Relaxed structures from a DFT study of these cases:
- an O vacancy near the interface of amorphous Al2O3 on amorphous InGa3Zn2O8
- an O vacancy with added H near the interface of amorphous Al2O3 on amorphous InGa3Zn2O8

They can include metastable forms and reference structures, such as a clean host or a free molecule. Learned potentials proposed many of the starting structures, and made any amorphous part.

A periodic cell (Al52Ga30HIn10O157Zn20, charge +3), relaxed in r2SCAN:
270
Lattice="11 0 0 0 11 0 0 0 25.3497" pbc="T T T"
Ga 8.329 3.867 0.199
O 7.816 9.377 0.236
O 0.27 9.909 0.301
In 2.477 3.892 0.425
Zn 7.456 0.311 0.695
Zn 3.584 0.748 0.737
O 5.621 7.169 0.756
Ga 5.527 5.211 0.947
Ga 9.55 9.123 0.911
Ga 3.393 7.289 0.983
O 8.876 5.453 1.141
O 5.746 3.198 1.207
O 3.664 5.442 1.164
In 10.911 6.194 1.227
O 1.483 7.722 1.204
O 8.98 2.832 1.601
O 0.349 1.025 1.743
Zn 10.924 2.903 1.689
O 2.927 2.338 1.764
Zn 1.456 9.654 1.891
O 3.193 10.379 2.027
O 8.949 10.569 2.135
O 6.228 0.39 2.225
O 9.815 7.812 2.317
O 0.688 4.521 2.377
Ga 6.035 2.145 2.637
Zn 8.229 6.478 2.691
O 3.896 7.863 2.709
O 5.996 5.507 2.793
Ga 10.275 0.412 3.098
O 7.201 8.048 3.124
Zn 8.656 3.832 3.166
Ga 5.569 7.304 3.222
Ga 2.76 2.043 3.538
In 7.259 10.051 3.471
O 0.335 9.847 3.574
Ga 3.822 10.111 3.683
O 4.622 2.582 3.889
O 7.306 2.568 3.903
Zn 4.719 4.626 3.876
O 0.929 6.788 3.924
Ga 10.646 8.086 3.936
Ga 1.202 4.897 4.107
O 8.751 5.359 4.247
Zn 2.802 7.188 4.213
O 10.079 1.826 4.295
O 5.426 9.901 4.537
O 2.821 0.521 4.566
O 1.707 3.041 4.639
O 3.083 5.269 4.678
O 2.951 8.94 5.023
O 8.577 10.738 4.961
Ga 8.363 1.626 5.128
O 5.148 7.253 5.111
Zn 1.421 10.186 5.111
Ga 5.466 2.551 5.561
O 5.921 4.325 5.642
O 10.161 8.178 5.684
Zn 10.847 2.899 5.836
O 0.524 4.815 5.897
Ga 4.594 8.828 5.976
O 6.689 1.302 6.078
In 7.9 5.071 6.135
O 8.835 2.987 6.421
Zn 4.894 5.904 6.401
In 2.456 4.041 6.541
Zn 10.865 6.504 6.651
In 9.139 9.658 6.694
O 4.026 2.4 6.794
O 1.138 10.49 6.931
Zn 2.499 0.902 6.96
O 4.502 10.477 7.003
Ga 6.291 10.897 7.166
O 7.14 9.298 7.337
O 1.167 2.49 7.423
O 9.213 5.952 7.439
O 6.406 6.044 7.66
O 1.374 7.241 7.653
O 3.711 5.159 7.756
O 4.314 8.107 7.797
O 9.162 0.41 7.926
Ga 1.104 8.993 7.993
In 8.175 2.239 8.335
Ga 4.602 1.971 8.538
O 10.26 9.095 8.519
O 6.254 1.143 8.624
Zn 2.998 6.773 8.691
Ga 3.977 9.826 8.746
In 6.246 7.87 8.799
O 3.327 0.734 8.902
Ga 5.61 4.876 8.955
O 7.272 3.982 9.136
Zn 8.956 5.11 9.111
Ga 0.518 2.585 9.159
O 2.272 9.368 9.375
O 9.813 3.25 9.464
Ga 9.83 10.907 9.627
O 4.615 3.377 9.679
Ga 9.622 7.964 9.839
O 5.441 9.649 9.918
O 0.371 0.901 9.98
O 1.601 3.863 10.043
O 4.984 6.329 9.956
O 7.886 7.454 9.959
O 10.177 6.273 10.262
Zn 2.156 0.136 10.374
Zn 6.534 0.235 10.42
O 8.375 0.949 10.399
O 2.355 6.87 10.7
Ga 3.217 3.354 10.872
O 9.901 9.492 10.966
In 0.847 5.49 11.097
In 8.953 2.662 11.44
O 2.681 1.739 11.534
Zn 7.858 6.384 11.597
Ga 4.444 6.349 11.732
O 5.56 1 11.927
Ga 2.257 8.267 11.921
O 2.907 9.979 11.896
O 8.31 4.547 12.084
O 3.641 4.66 12.097
O 10.736 2.68 12.428
O 6.111 6.779 12.414
Zn 4.709 10.326 12.431
Ga 1.273 1.667 12.674
Ga 9.858 9.036 12.741
O 8.452 7.869 12.93
O 0.59 8.128 12.886
H 2.024 10.504 12.853
O 3.612 7.522 12.975
O 0.396 5.369 13.123
Ga 6.317 1.831 13.343
O 8.184 1.683 13.365
O 1.335 10.969 13.49
O 6.173 3.636 13.621
Ga 6.707 8.084 13.583
O 6.197 9.916 13.712
Zn 4.253 4.108 13.809
Al 7.835 4.352 13.768
Al 0.043 3.804 13.913
O 1.558 2.819 14.008
Al 0.552 6.815 14.131
O 9.678 10.087 14.258
O 9.379 3.952 14.588
Ga 9.235 0.9 14.713
O 7.453 5.76 14.769
Al 3.66 7.47 14.825
O 5.515 1.391 15.037
O 4.208 5.688 15.014
O 2.006 6.658 15.05
O 3.204 9.301 15.035
O 5.732 7.638 15.136
O 10.236 7.232 15.212
Al 1.827 10.451 15.169
Al 6.301 10.81 15.283
O 3.338 3.424 15.552
O 10.487 1.881 15.694
Al 5.849 5.835 15.695
Al 9.903 8.981 15.72
Al 1.586 2.513 15.793
O 0.743 4.223 15.762
Al 2.505 5.086 15.801
Al 8.69 6.517 15.847
O 7.925 0.248 15.922
O 2.29 0.917 15.974
O 8.262 8.3 16.073
O 0.513 9.671 16.088
Al 4.822 2.675 16.2
Al 9.783 3.509 16.373
O 5.852 4.131 16.476
O 5.621 9.796 16.51
Al 3.951 9.332 16.696
Al 6.596 8.283 16.774
O 8.102 2.756 16.945
O 8.966 5.113 16.914
O 3.917 7.599 16.881
O 6.757 6.439 17.169
Al 7.356 4.302 17.402
Al 7.954 1.11 17.526
O 2.548 5.273 17.541
O 2.81 10.158 17.619
O 4.35 1.879 17.652
O 1.586 2.553 17.721
Al 1.052 9.589 17.85
Al 2.693 0.979 17.934
Al 2.846 6.93 18.126
O 10.351 3.425 18.168
O 1.403 7.903 18.201
O 10.272 9.098 18.331
O 6.539 0.553 18.373
Al 1.241 4.308 18.378
O 9.407 0.78 18.468
O 6.896 8.559 18.493
O 0.937 0.232 18.605
Al 10.956 1.787 18.585
O 0.153 5.687 18.616
Al 9.503 5.023 18.993
Al 7.29 6.842 18.951
Al 10.782 7.414 19.006
O 7.554 4.724 19.091
O 9.029 6.821 19.061
Al 5.153 1.51 19.241
Al 9.504 10.257 19.436
Al 6.397 10.021 19.498
O 4.713 9.329 19.615
O 3.412 0.903 19.673
O 3.511 6.758 19.727
O 5.993 2.869 20.141
O 1.973 4.22 20.062
O 6 6.414 20.079
O 0.53 1.919 20.272
O 8.005 10.132 20.283
Al 1.042 0.167 20.526
Al 6.177 4.666 20.536
Al 4.932 7.812 20.603
O 2.116 9.723 20.6
O 5.71 0.425 20.662
O 9.833 4.668 20.706
O 0.213 7.464 20.72
Al 3.807 10.434 20.702
Al 3.004 5.488 20.825
O 10.478 10.396 20.853
Al 1.395 3.027 21.27
O 4.429 4.598 21.402
Al 6.608 1.77 21.507
O 6.302 8.624 21.507
Al 0.105 5.795 21.583
Al 1.755 8.139 21.554
O 1.872 6.248 21.93
O 3.641 8.185 21.866
Al 7.662 9.576 21.933
O 8.288 2.326 21.967
O 7.226 4.867 22.029
Al 8.889 4.163 22.144
O 1.084 0.418 22.322
O 2.764 2.433 22.265
O 0.525 4.008 22.405
O 3.957 10.898 22.516
Al 10.68 10.198 22.643
Al 4.188 3.392 22.681
O 9.849 6.001 22.823
O 9.15 9.057 22.752
O 7.148 0.109 22.873
O 5.667 2.439 22.863
Al 2.558 0.825 23.09
O 0.868 8.831 23.057
Al 6.616 5.763 23.441
Al 8.513 1.387 23.485
O 5.043 6.392 23.452
Al 4.249 7.912 23.475
Al 9.299 7.463 23.558
Al 5.421 10.803 23.55
O 10.005 0.491 23.916
O 9.304 3.697 23.922
O 7.62 7.111 24.027
Al 0.063 3.994 24.068
O 5.442 9.127 24.127
O 4.068 3.475 24.444
O 2.937 8.039 24.655
O 2.162 0.56 24.754
Al 5.73 2.597 24.774
O 6.663 4.562 24.809
Al 1.096 8.396 24.792
O 5.156 0.852 24.947
O 7.547 1.929 24.886
O 0.934 5.191 25.017
O 10.302 7.719 25.008
O 0.579 2.628 25.08
Al 6.625 8.183 25.066
Al 0.439 0.774 25.246

A periodic cell (Al52Ga30HIn10O157Zn20, charge +3), relaxed in r2SCAN:
270
Lattice="11 0 0 0 11 0 0 0 25.3497" pbc="T T T"
Ga 8.316 3.867 0.188
O 7.796 9.375 0.229
O 0.246 9.902 0.282
In 2.472 3.902 0.423
Zn 7.417 0.308 0.68
Zn 3.562 0.71 0.7
O 5.562 7.178 0.694
Ga 9.535 9.119 0.899
Ga 5.507 5.225 0.958
Ga 3.43 7.323 0.995
O 8.889 5.446 1.127
O 5.734 3.2 1.202
O 3.647 5.454 1.176
In 10.925 6.199 1.217
O 1.492 7.722 1.201
O 8.966 2.819 1.581
O 0.342 1.003 1.739
O 2.926 2.309 1.714
Zn 10.906 2.882 1.658
Zn 1.424 9.675 1.877
O 3.238 10.209 1.855
O 8.936 10.564 2.128
O 6.212 0.379 2.232
O 0.7 4.492 2.332
O 9.81 7.817 2.304
Ga 6.01 2.138 2.628
Zn 8.231 6.465 2.662
O 5.983 5.518 2.803
O 3.928 7.837 2.774
Ga 10.258 0.403 3.101
Zn 8.651 3.807 3.15
O 7.206 8.019 3.124
Ga 5.587 7.282 3.378
Ga 2.762 2.017 3.487
Ga 3.845 9.951 3.539
In 7.26 10.029 3.461
O 0.335 9.85 3.578
O 4.599 2.589 3.872
O 7.284 2.572 3.891
Zn 4.711 4.623 3.889
O 0.879 6.763 3.897
Ga 10.632 8.099 3.933
Ga 1.174 4.864 4.063
O 8.73 5.337 4.227
Zn 2.742 7.155 4.225
O 2.881 0.417 4.337
O 10.034 1.839 4.279
O 5.415 9.766 4.476
O 1.694 2.98 4.618
O 3.038 5.243 4.626
O 8.59 10.728 4.942
O 2.944 8.887 5.035
Ga 8.312 1.604 5.11
Zn 1.509 10.238 5.072
O 5.196 7.171 5.236
Ga 5.412 2.507 5.554
O 5.876 4.287 5.66
O 10.13 8.17 5.681
Zn 10.811 2.885 5.799
O 0.468 4.783 5.836
O 6.624 1.22 6.001
Ga 4.583 8.796 5.977
In 7.871 5.028 6.097
O 8.77 2.96 6.422
In 2.419 4.034 6.477
Zn 4.875 5.824 6.552
Zn 10.832 6.485 6.615
In 9.156 9.679 6.698
O 3.974 2.379 6.788
O 1.07 10.522 6.872
O 4.499 10.443 7.001
Zn 2.387 0.911 7.155
Ga 6.282 10.879 7.194
O 7.162 9.286 7.326
O 1.143 2.518 7.436
O 9.193 5.884 7.406
O 1.306 7.272 7.629
O 3.514 5.187 7.749
O 6.431 5.87 7.773
O 4.346 8.059 7.816
O 9.179 0.424 7.937
Ga 1.067 9.027 7.952
In 8.212 2.246 8.35
Ga 4.597 2.014 8.524
O 6.266 1.208 8.59
O 10.252 9.144 8.569
Zn 2.935 6.821 8.65
Ga 4 9.802 8.748
In 6.287 7.833 8.784
O 3.354 0.76 8.938
Zn 9.046 5.167 9.137
Ga 0.532 2.602 9.165
Ga 5.799 4.834 9.217
O 2.27 9.409 9.286
O 9.851 3.274 9.448
O 7.404 3.916 9.49
O 4.6 3.411 9.688
Ga 9.859 10.93 9.653
O 5.542 9.665 9.8
O 7.945 7.391 9.935
Ga 9.653 8.021 9.923
O 0.425 0.907 9.959
O 5.082 6.323 10.022
O 1.512 3.853 10.248
O 10.3 6.338 10.226
Zn 2.2 0.125 10.425
Zn 6.539 0.245 10.404
O 8.385 0.988 10.389
O 2.494 7.013 10.754
Ga 3.221 3.379 10.93
O 9.901 9.541 11.042
In 0.968 5.692 11.152
In 8.787 2.783 11.361
H 0.316 3.181 11.535
O 2.716 1.76 11.593
Ga 4.416 6.447 11.749
Zn 7.84 6.466 11.654
O 3.081 10.012 11.786
O 5.641 1.027 11.942
O 3.65 4.716 12.114
O 8.391 4.655 12.147
Ga 2.299 8.42 12.061
O 10.769 2.767 12.235
O 6.1 6.859 12.456
Zn 4.729 10.406 12.545
Ga 1.369 1.45 12.767
Ga 9.915 9.11 12.85
O 0.604 8.116 12.915
O 8.48 7.921 12.954
O 3.609 7.552 13.052
O 0.429 5.407 13.152
O 8.287 1.689 13.373
Ga 6.413 1.816 13.374
O 1.024 10.877 13.5
O 6.245 3.635 13.595
Ga 6.742 8.134 13.636
Zn 4.344 4.146 13.793
Al 7.875 4.381 13.8
O 6.228 9.96 13.764
O 1.43 2.735 13.998
Al 0.079 3.878 13.971
Al 0.559 6.847 14.202
O 9.598 10.024 14.424
O 9.411 3.928 14.607
Ga 9.277 0.85 14.77
O 7.47 5.766 14.803
Al 3.666 7.486 14.875
O 5.536 1.406 15.034
O 4.221 5.693 15.026
O 3.216 9.328 15.026
Al 1.782 10.443 15.04
O 2.02 6.667 15.096
O 5.747 7.647 15.171
O 10.252 7.226 15.308
Al 6.312 10.829 15.337
O 3.335 3.404 15.474
O 0.794 4.234 15.734
Al 5.853 5.845 15.708
O 10.474 1.872 15.795
Al 1.55 2.476 15.787
Al 2.532 5.071 15.79
O 2.281 0.885 15.921
Al 8.697 6.523 15.888
O 7.913 0.289 15.968
Al 9.917 8.967 15.952
O 8.238 8.268 16.137
O 0.583 9.627 16.07
Al 4.806 2.675 16.178
Al 9.72 3.474 16.411
O 5.835 4.128 16.46
O 5.623 9.802 16.539
Al 3.944 9.37 16.683
Al 6.572 8.273 16.815
O 8.947 5.101 16.936
O 3.902 7.629 16.879
O 8.061 2.776 16.994
O 6.717 6.406 17.212
Al 7.31 4.333 17.427
O 2.563 5.264 17.534
Al 7.921 1.126 17.568
O 4.344 1.883 17.636
O 1.589 2.541 17.697
O 2.843 10.18 17.655
Al 1.108 9.602 17.801
Al 2.701 0.985 17.916
Al 2.836 6.933 18.113
O 10.358 3.427 18.165
O 1.397 7.922 18.214
O 10.21 9.095 18.15
O 6.516 0.542 18.399
Al 1.238 4.305 18.357
O 9.398 0.787 18.46
O 6.876 8.537 18.53
O 0.916 0.216 18.578
Al 10.95 1.776 18.554
O 0.149 5.692 18.573
Al 9.499 5.027 18.975
Al 7.279 6.827 18.985
O 9.026 6.829 19.049
Al 10.779 7.407 18.971
O 7.54 4.743 19.116
Al 5.143 1.503 19.237
Al 9.501 10.241 19.374
O 4.674 9.332 19.597
Al 6.378 9.983 19.562
O 3.395 0.924 19.667
O 3.499 6.751 19.713
O 1.949 4.217 20.046
O 5.988 2.864 20.133
O 5.984 6.413 20.114
O 0.52 1.906 20.243
O 8.024 10.167 20.265
Al 1.033 0.155 20.492
Al 6.158 4.66 20.551
Al 4.903 7.816 20.583
O 2.115 9.725 20.589
O 5.683 0.423 20.675
O 9.829 4.675 20.684
O 0.203 7.468 20.686
Al 3.794 10.447 20.687
Al 2.989 5.48 20.811
O 10.494 10.326 20.79
Al 1.37 3.019 21.251
O 4.405 4.577 21.388
O 6.304 8.699 21.403
Al 6.601 1.769 21.501
Al 1.748 8.141 21.534
Al 0.092 5.799 21.564
O 1.854 6.247 21.91
O 3.631 8.181 21.855
Al 7.674 9.602 21.912
O 8.283 2.33 21.954
O 7.22 4.857 22.032
Al 8.888 4.167 22.13
O 1.049 0.415 22.287
O 2.735 2.43 22.256
O 0.498 3.999 22.388
O 3.93 10.9 22.505
Al 10.672 10.183 22.607
Al 4.166 3.379 22.673
O 9.145 9.054 22.734
O 9.831 6.003 22.799
O 7.144 0.119 22.858
O 5.651 2.435 22.856
O 0.862 8.824 23.041
Al 2.522 0.817 23.064
Al 6.608 5.758 23.438
O 5.041 6.393 23.386
Al 8.507 1.398 23.476
Al 9.291 7.461 23.549
Al 4.233 7.902 23.464
Al 5.407 10.812 23.522
O 9.991 0.483 23.892
O 9.292 3.697 23.911
O 7.609 7.116 24.013
Al 0.054 3.979 24.057
O 5.443 9.125 24.071
O 4.056 3.476 24.434
O 2.933 8.032 24.646
O 2.131 0.545 24.724
Al 5.713 2.598 24.77
O 6.65 4.575 24.816
Al 1.099 8.392 24.783
O 5.157 0.844 24.936
O 7.533 1.934 24.875
O 0.926 5.18 24.997
O 10.298 7.712 24.994
Al 6.605 8.19 25.042
O 0.554 2.611 25.067
Al 0.415 0.762 25.227

A periodic cell (Al52Ga30HIn10O157Zn20, net moment 1 μB), relaxed in r2SCAN:
270
Lattice="11 0 0 0 11 0 0 0 25.3497" pbc="T T T"
O 7.845 9.365 0.19
Ga 8.308 3.903 0.251
O 0.278 9.906 0.268
In 2.497 3.903 0.446
Zn 7.528 0.308 0.642
O 5.556 7.199 0.637
Zn 3.598 0.643 0.702
Ga 9.576 9.094 0.893
Ga 5.517 5.247 0.953
Ga 3.461 7.367 0.993
O 3.667 5.479 1.133
O 8.955 5.476 1.055
O 5.804 3.2 1.191
In 10.992 6.201 1.222
O 1.525 7.732 1.167
O 8.983 2.817 1.584
O 3.005 2.272 1.659
Zn 10.921 2.851 1.705
O 3.319 10.019 1.686
O 0.365 0.977 1.775
Zn 1.449 9.699 1.888
O 6.261 0.335 2.144
O 8.985 10.556 2.076
O 0.806 4.455 2.255
O 9.857 7.792 2.279
Ga 6.028 2.078 2.594
Zn 8.281 6.379 2.677
O 6.011 5.523 2.774
O 3.955 7.777 2.804
O 7.258 7.973 3.05
Ga 10.267 0.348 3.162
Zn 8.728 3.609 3.287
Ga 2.836 1.983 3.44
Ga 5.64 7.276 3.431
Ga 3.879 9.788 3.422
In 7.301 9.993 3.409
O 0.392 9.819 3.573
O 4.651 2.523 3.843
O 0.952 6.723 3.804
O 7.272 2.424 3.916
Zn 4.788 4.566 3.889
Ga 10.705 8.065 3.911
Ga 1.259 4.812 4.005
O 2.912 0.295 4.069
O 9.989 1.886 4.227
O 8.753 5.239 4.207
Zn 2.787 7.114 4.353
O 5.457 9.661 4.354
O 1.727 2.915 4.526
O 3.089 5.188 4.577
O 8.722 10.674 4.83
O 3.005 8.877 5.064
Zn 1.65 10.314 5.086
Ga 8.307 1.495 5.183
O 5.233 7.141 5.259
Ga 5.521 2.413 5.535
O 5.93 4.239 5.569
O 10.052 8.015 5.593
O 0.492 4.712 5.73
Zn 10.75 2.889 5.8
Ga 4.7 8.823 5.992
O 6.674 1.085 6.086
In 7.858 4.991 6.097
O 8.761 2.898 6.429
In 2.448 3.887 6.424
Zn 4.88 5.743 6.528
Zn 10.783 6.347 6.527
In 9.107 9.558 6.626
O 0.602 10.381 6.641
O 4.057 2.448 6.679
O 4.594 10.432 6.985
O 7.093 9.101 7.135
O 1.021 2.512 7.39
O 9.18 5.823 7.393
O 1.317 7.142 7.409
Ga 6.374 10.792 7.48
Zn 1.638 0.655 7.657
O 3.489 5.133 7.665
Ga 0.884 8.841 7.711
O 6.413 5.766 7.759
O 4.316 8.018 7.826
O 8.757 0.251 7.991
Ga 4.462 2.007 8.405
In 8.103 2.278 8.377
O 10.157 9.016 8.479
Zn 2.875 6.734 8.584
O 6.166 1.303 8.656
In 6.274 7.763 8.735
Ga 3.942 9.784 8.67
O 2.108 9.55 8.839
O 3.201 0.797 8.876
Ga 0.468 2.767 9.164
Zn 8.952 5.255 9.184
Ga 5.762 4.783 9.253
O 9.771 3.326 9.35
O 5.668 9.804 9.491
O 0.306 0.888 9.579
O 7.384 3.935 9.586
O 4.559 3.367 9.655
Ga 9.64 10.948 9.654
O 7.936 7.266 9.909
Ga 9.631 7.957 9.897
O 1.625 3.941 9.996
O 5.228 6.305 10.09
O 10.364 6.325 10.203
Zn 1.931 0.02 10.265
Zn 6.374 0.361 10.507
O 8.305 1.086 10.472
O 2.588 6.895 10.553
Ga 3.183 3.403 10.88
O 9.777 9.529 10.964
In 1.043 5.654 11.125
O 3.134 9.917 11.246
In 8.805 2.969 11.323
O 2.536 1.801 11.573
Ga 4.17 6.641 11.639
Zn 7.531 6.529 11.695
O 5.445 1.145 12.031
O 10.724 3.153 12.115
O 3.576 4.762 12.08
H 0.025 0.367 12.206
O 8.231 4.777 12.197
Zn 3.742 0.383 12.442
Ga 0.867 1.632 12.445
O 5.84 7.162 12.445
Ga 2.263 9.024 12.576
Ga 9.768 9.119 12.782
O 8.334 7.992 12.971
O 0.533 8.294 12.977
O 3.347 7.643 13.135
O 0.587 5.49 13.17
Ga 6.377 1.736 13.475
O 8.245 1.795 13.479
Ga 6.588 8.389 13.605
O 2.186 10.654 13.554
O 6.203 3.591 13.688
Zn 4.371 4.237 13.716
Al 0.041 3.91 13.786
Al 7.839 4.334 13.837
O 6.435 10.176 13.923
O 1.173 2.518 13.989
Al 0.672 6.931 14.167
O 9.735 10.156 14.339
O 9.437 3.984 14.601
Ga 9.241 0.934 14.82
O 7.461 5.736 14.844
Al 3.699 7.505 14.949
O 4.234 5.736 15.019
O 5.531 1.443 15.184
O 2.023 6.722 15.242
O 10.288 7.263 15.196
O 5.802 7.697 15.219
Al 2.117 10.403 15.302
O 3.295 3.429 15.397
O 3.424 9.224 15.368
Al 6.325 10.881 15.503
O 0.781 4.218 15.709
Al 5.856 5.903 15.737
Al 10.001 9.006 15.744
Al 1.442 2.455 15.754
Al 2.499 5.061 15.788
Al 8.754 6.549 15.806
O 10.464 1.874 15.931
O 2.322 0.964 16.039
O 7.972 0.32 16.068
O 0.642 9.659 16.085
Al 4.765 2.76 16.196
O 8.368 8.309 16.154
Al 9.804 3.567 16.387
O 5.805 4.203 16.53
O 5.713 9.795 16.704
Al 6.707 8.294 16.822
O 9.029 5.186 16.938
O 8.1 2.867 16.981
O 4.067 7.499 17.098
Al 4.094 9.246 17.072
O 6.81 6.433 17.227
Al 7.35 4.427 17.394
O 2.573 5.207 17.547
Al 7.962 1.231 17.607
O 4.33 1.99 17.689
O 1.566 2.575 17.735
O 2.831 10.213 17.664
Al 2.7 1.046 17.926
Al 1.099 9.61 17.856
O 10.375 3.49 18.193
Al 2.835 6.854 18.156
O 1.455 7.926 18.24
O 10.307 9.127 18.328
O 6.544 0.623 18.413
Al 1.243 4.305 18.392
O 9.409 0.859 18.53
Al 10.963 1.819 18.545
O 0.92 0.25 18.599
O 0.205 5.734 18.615
O 6.97 8.546 18.562
Al 9.545 5.06 18.971
Al 7.33 6.834 19.005
Al 10.813 7.447 19.022
O 7.581 4.759 19.114
O 9.071 6.843 19.127
Al 5.159 1.548 19.245
Al 9.529 10.307 19.421
O 4.667 9.325 19.473
Al 6.409 9.991 19.555
O 3.385 0.951 19.679
O 3.493 6.734 19.768
O 1.961 4.238 20.093
O 6.001 6.407 20.102
O 6.043 2.843 20.187
O 0.525 1.941 20.253
O 8.037 10.251 20.284
Al 1.055 0.192 20.495
Al 6.197 4.644 20.542
Al 4.911 7.812 20.53
O 5.635 0.396 20.642
O 2.131 9.748 20.586
O 9.882 4.699 20.686
O 0.242 7.471 20.742
Al 3.827 10.465 20.661
O 10.508 10.386 20.843
Al 3.011 5.475 20.872
Al 1.392 3.019 21.272
O 6.311 8.747 21.3
O 4.439 4.564 21.389
Al 1.777 8.172 21.549
Al 6.65 1.683 21.556
Al 0.132 5.801 21.593
O 3.669 8.231 21.825
O 8.33 2.363 21.94
Al 7.668 9.645 21.91
O 7.256 4.88 22.025
O 1.889 6.258 21.975
Al 8.922 4.208 22.102
O 1.076 0.464 22.292
O 2.766 2.451 22.276
O 0.511 3.993 22.41
O 3.936 10.906 22.498
Al 10.686 10.235 22.632
Al 4.211 3.38 22.681
O 9.146 9.077 22.735
O 7.07 0.142 22.779
O 9.83 5.968 22.824
O 5.691 2.445 22.865
O 0.887 8.873 23.04
Al 2.551 0.832 23.073
O 5.061 6.404 23.31
Al 6.624 5.773 23.423
Al 4.259 7.911 23.438
Al 9.308 7.472 23.539
Al 5.415 10.82 23.506
Al 8.73 1.718 23.556
O 10.038 0.552 23.92
O 9.319 3.583 23.908
O 7.62 7.135 23.979
O 5.479 9.127 24.03
Al 0.089 3.97 24.081
O 4.095 3.496 24.438
O 2.957 8.033 24.607
O 2.154 0.551 24.725
Al 5.732 2.582 24.771
O 6.685 4.614 24.812
Al 1.134 8.409 24.774
O 5.159 0.847 24.912
O 7.555 1.949 24.871
O 0.958 5.189 24.971
O 10.339 7.716 24.961
Al 6.631 8.208 25.027
O 0.579 2.611 25.097
Al 0.457 0.761 25.267
